Relaxed structures from a DFT study of the gas-phase protolysis Rh(acac)(cod) + N2H4 → Rh(NH2NH)(cod) + Hacac; Hacac: acetylacetone (enol), acac: acetylacetonate, cod: 1,5-cyclooctadiene

They can include metastable forms and fragments. Learned potentials proposed many of the starting structures.

A free molecule (8 C, 15 H, 2 N and 1 Rh atoms, singlet), relaxed in ωB97X-D3(BJ):
26
pbc="F F F"
Rh 0.669 0.245 -0.968
C -1.33 0.7 -0.451
H -1.697 1.364 -1.242
C -1.213 -0.663 -0.776
H -1.541 -0.972 -1.776
C -1.126 -1.787 0.238
H -2.13 -2.035 0.632
H -0.778 -2.685 -0.298
C -0.153 -1.483 1.395
H 0.239 -2.431 1.796
H -0.683 -1.004 2.232
C 1.013 -0.604 0.959
H 1.988 -1.105 0.909
C 1.023 0.793 1.067
H 2.005 1.283 1.104
C -0.126 1.64 1.577
H 0.087 2.685 1.3
H -0.174 1.62 2.682
C -1.481 1.23 0.97
H -1.977 0.474 1.598
H -2.156 2.099 0.962
N 0.951 0.383 -2.937
H 0.747 -0.466 -3.459
N 2.253 0.254 -2.371
H 2.829 1.064 -2.564
H 2.758 -0.6 -2.578

The reactants' complex (13 C, 23 H, 2 N, 2 O and 1 Rh atoms, singlet), relaxed in ωB97X-D3(BJ):
41
pbc="F F F"
Rh -0.368 0.388 0.187
C 0.222 1.156 -4.038
H 0.058 0.557 -4.943
H 1.281 1.451 -3.98
H -0.371 2.082 -4.099
C -0.152 0.418 -2.773
O 0.023 1.079 -1.701
C -0.636 -0.9 -2.869
H -0.708 -1.328 -3.868
C -1.038 -1.72 -1.797
C -1.473 -3.136 -2.085
H -2.355 -3.383 -1.475
H -1.692 -3.301 -3.148
H -0.653 -3.809 -1.784
O -1.047 -1.396 -0.565
C 0.91 1.842 1.026
H 1.658 2.061 0.256
C -0.371 2.381 0.828
H -0.516 2.982 -0.078
C -1.421 2.58 1.903
H -1.196 3.481 2.505
H -2.376 2.782 1.394
C -1.583 1.344 2.804
H -0.919 1.406 3.679
H -2.607 1.315 3.208
C -1.307 0.052 2.045
H -2.179 -0.574 1.826
C -0.055 -0.583 2.016
H -0.059 -1.658 1.802
C 1.214 -0.068 2.666
H 2.053 -0.652 2.254
H 1.204 -0.271 3.753
C 1.456 1.425 2.387
H 2.535 1.636 2.424
H 1.001 2.049 3.172
N 2.347 -1.428 -0.814
H 1.928 -0.66 -0.292
H 2.069 -1.303 -1.781
N 1.817 -2.684 -0.386
H 2.423 -3.041 0.343
H 0.883 -2.572 -0.002

The products' complex (13 C, 23 H, 2 N, 2 O and 1 Rh atoms, singlet), relaxed in ωB97X-D3(BJ):
41
pbc="F F F"
Rh 0.403 1.321 0.122
C -2.514 -1.945 -2.9
H -2.754 -1.903 -3.974
H -3.3 -1.384 -2.37
H -2.523 -2.991 -2.568
C -1.181 -1.286 -2.67
O -1.159 -0.049 -3.125
C -0.161 -1.957 -2.048
H -0.394 -2.953 -1.665
C 1.22 -1.516 -1.925
C 2.119 -2.389 -1.067
H 3.142 -1.992 -1.068
H 2.122 -3.425 -1.443
H 1.732 -2.416 -0.035
O 1.685 -0.526 -2.491
C -1.279 0.225 0.762
H -1.871 0.022 -0.138
C -1.35 1.519 1.298
H -1.99 2.24 0.775
C -1.033 1.856 2.75
H -1.696 2.668 3.086
H -1.273 0.993 3.389
C 0.434 2.285 2.943
H 0.516 3.369 2.763
H 0.75 2.123 3.991
C 1.384 1.594 1.983
H 2.311 2.146 1.779
C 1.376 0.226 1.687
H 2.287 -0.188 1.239
C 0.446 -0.787 2.34
H 0.202 -0.461 3.363
H 0.977 -1.745 2.455
C -0.838 -1.012 1.519
H -0.656 -1.796 0.768
H -1.654 -1.385 2.166
N 1.462 2.022 -1.55
H 1.995 1.341 -2.086
H 1.815 2.966 -1.635
N 0.073 1.855 -1.792
H -0.469 0.571 -2.693
H -0.355 2.765 -1.934
